Relaxed structures from a DFT study of these cases:
- solid Ni(C14H23)2 (C14H23 has SMILES CC(C)c1cc(C(C)C)c(C(C)C)[cH-]1); molecular crystal, 1 formula unit per primitive cell
- gaseous Ni(C14H23)2 (C14H23 has SMILES CC(C)c1cc(C(C)C)c(C(C)C)[cH-]1); 1 formula unit per primitive cell

They can include metastable forms, forms that only their symmetry keeps from distorting, and reference structures, such as a clean host or a free molecule. Many lattices were held, and may come from another functional.

The crystal (Ni(C14H23)2, net moment 2 μB), relaxed in rev-vdW-DF2 with the lattice free:
{"group": "P-1", "cell": {"a": 8.69, "b": 8.956, "c": 9.102, "alpha": 79.49, "beta": 79.17, "gamma": 61.39}, "sites": [["C", "2i", 0.036, 0.2108, 0.2472], ["C", "2i", 0.0676, 0.6196, 0.6814], ["C", "2i", 0.0775, 0.8081, 0.8472], ["C", "2i", 0.117, 0.7241, 0.9954], ["C", "2i", 0.1795, 0.8997, 0.8004], ["C", "2i", 0.1914, 0.9978, 0.649], ["C", "2i", 0.209, 0.2001, 0.1591], ["C", "2i", 0.2245, 0.1488, 0.659], ["C", "2i", 0.2429, 0.7611, 0.0415], ["C", "2i", 0.2803, 0.8697, 0.9202], ["C", "2i", 0.3123, 0.5379, 0.267], ["C", "2i", 0.3173, 0.7032, 0.1911], ["C", "2i", 0.3375, 0.878, 0.5394], ["C", "2i", 0.4937, 0.3206, 0.8251], ["H", "2i", 0.011, 0.3923, 0.3937], ["H", "2i", 0.0604, 0.6441, 0.0616], ["H", "2i", 0.0639, 0.0494, 0.6031], ["H", "2i", 0.0694, 0.1052, 0.3395], ["H", "2i", 0.1019, 0.5105, 0.7699], ["H", "2i", 0.1211, 0.237, 0.7361], ["H", "2i", 0.1772, 0.5521, 0.2883], ["H", "2i", 0.1836, 0.3042, 0.0662], ["H", "2i", 0.1918, 0.6087, 0.6155], ["H", "2i", 0.228, 0.2206, 0.5474], ["H", "2i", 0.2344, 0.8043, 0.2669], ["H", "2i", 0.2877, 0.0778, 0.1104], ["H", "2i", 0.2887, 0.2126, 0.2327], ["H", "2i", 0.315, 0.7704, 0.5261], ["H", "2i", 0.3456, 0.9476, 0.4273], ["H", "2i", 0.3526, 0.1042, 0.7003], ["H", "2i", 0.3656, 0.5004, 0.3761], ["H", "2i", 0.3707, 0.9223, 0.9184], ["H", "2i", 0.3942, 0.4325, 0.1962], ["H", "2i", 0.4039, 0.4243, 0.8957], ["H", "2i", 0.4458, 0.3553, 0.7139], ["H", "2i", 0.4665, 0.8242, 0.5819], ["H", "2i", 0.4841, 0.2035, 0.8761], ["Ni", "1a", 0, 0, 0]]}

A free molecule (28 C, 46 H and 1 Ni atoms, net moment 2 μB), relaxed in rev-vdW-DF2:
75
pbc="F F F"
H -3.251 2.226 2.342
H -2.514 3.827 2.093
H -1.491 2.436 2.522
H -3.298 2.777 -1.424
H -3.578 4.019 -0.177
H -4.327 2.405 -0.021
H 3.251 -2.226 -2.342
H 2.514 -3.827 -2.093
H 1.491 -2.436 -2.522
H 3.298 -2.777 1.424
H 3.578 -4.019 0.177
H 4.327 -2.405 0.021
H 0.313 -2.621 1.986
H -0.791 -3.802 2.743
H -0.986 -2.064 3.065
H -3.45 -2.38 2.329
H -3.828 -2.974 0.698
H -3.153 -4.091 1.919
H -3.208 -3.303 -1.423
H -2.788 -3.486 -3.145
H -3.656 -2.03 -2.584
H -1.808 -0.707 -3.788
H -0.874 -2.173 -4.156
H -0.117 -0.837 -3.243
H -0.313 2.621 -1.986
H 0.791 3.802 -2.743
H 0.986 2.064 -3.065
H 3.45 2.38 -2.329
H 3.828 2.974 -0.698
H 3.153 4.091 -1.919
H 3.208 3.303 1.423
H 2.788 3.486 3.145
H 3.656 2.03 2.584
H 1.808 0.707 3.788
H 0.874 2.173 4.156
H 0.117 0.837 3.243
H -1.318 3.012 0.085
H 1.318 -3.012 -0.085
H -1.359 -3.428 0.33
H -0.792 -2.809 -1.784
H 1.359 3.428 -0.33
H 0.792 2.809 1.784
H -1.929 0.033 2.215
H -1.829 0.906 -2.062
H 1.929 -0.033 -2.215
H 1.829 -0.906 2.062
C -2.368 2.747 1.937
C -3.42 2.941 -0.343
C 2.368 -2.747 -1.937
C 3.42 -2.941 0.343
C -0.728 -2.801 2.287
C -3.113 -3.06 1.53
C -2.874 -2.761 -2.319
C -1.05 -1.402 -3.39
C 0.728 2.801 -2.287
C 3.113 3.06 -1.53
C 2.874 2.761 2.319
C 1.05 1.402 3.39
C -2.198 2.443 0.446
C 2.198 -2.443 -0.446
C -1.682 -2.692 1.091
C -1.532 -2.043 -2.083
C 1.682 2.692 -1.091
C 1.532 2.043 2.083
C -1.865 -0.084 1.134
C -1.816 0.374 -1.113
C 1.865 0.084 -1.134
C 1.816 -0.374 1.113
C -1.959 0.975 0.179
C 1.959 -0.975 -0.179
C -1.679 -1.329 0.447
C -1.647 -1.041 -0.962
C 1.679 1.329 -0.447
C 1.647 1.041 0.962
Ni 0 0 0

A free molecule (28 C, 46 H and 1 Ni atoms, net moment 2 μB), relaxed in rev-vdW-DF2:
75
pbc="F F F"
H 1.186 3.205 -0.482
H 2.798 3.188 0.276
H 1.683 4.531 0.604
H 1.946 4.123 3.107
H 3.016 2.723 2.812
H 1.547 2.525 3.799
H -3.237 -2.697 -2.582
H -3.641 -3.921 -1.346
H -4.127 -2.218 -1.117
H 0.06 -3.353 -0.814
H -1.191 -4.59 -1.116
H -0.763 -3.43 -2.392
H 3.318 -1.052 -1.516
H 1.807 -1.939 -1.815
H 3.351 -2.824 -1.662
H 4.515 -1.303 0.734
H 3.804 -2.279 2.036
H 4.481 -3.081 0.591
H 1.243 -2.213 4.271
H 2.058 -3.186 3.024
H 0.648 -3.852 3.885
H -1.947 -1.648 2.293
H -1.195 -1.462 3.896
H -1.689 -3.074 3.337
H -2.886 3.619 1.419
H -3.646 2.039 1.137
H -2 2.118 1.811
H -4.044 2.546 -1.359
H -2.732 3.267 -2.323
H -3.448 4.185 -0.975
H -1.934 2.056 -3.98
H -0.44 2.6 -4.793
H -0.785 0.859 -4.612
H 1.474 0.482 -3.466
H 1.819 2.209 -3.712
H 1.94 1.493 -2.08
H 0.129 3.022 1.802
H -2.138 -2.783 0.286
H 2.003 -3.05 0.425
H 0.03 -3.076 1.582
H -1.222 3.218 -0.344
H -0.166 2.831 -2.335
H 2.752 0.817 -0.084
H -0.418 0.544 2.904
H -2.925 -0.147 0.571
H -0.134 -1.128 -2.637
C 1.738 3.444 0.44
C 1.964 3.037 2.919
C -3.331 -2.874 -1.498
C -0.906 -3.543 -1.304
C 2.764 -1.975 -1.278
C 3.916 -2.203 0.945
C 1.079 -2.934 3.453
C -1.257 -2.116 3.01
C -2.69 2.586 1.093
C -3.143 3.179 -1.308
C -0.865 1.84 -4.117
C 1.367 1.483 -3.017
C 1.172 2.688 1.645
C -1.991 -2.59 -0.794
C 2.55 -2.107 0.236
C 0.131 -2.334 2.397
C -2.12 2.571 -0.33
C -0.11 1.817 -2.773
C 2.007 0.418 0.603
C 0.353 0.269 2.184
C -2.214 -0.047 -0.249
C -0.737 -0.57 -1.924
C 1.157 1.195 1.448
C -1.625 -1.139 -0.961
C 1.748 -0.974 0.822
C 0.707 -1.069 1.811
C -1.707 1.188 -0.77
C -0.784 0.86 -1.823
Ni -0.075 0.009 0.078
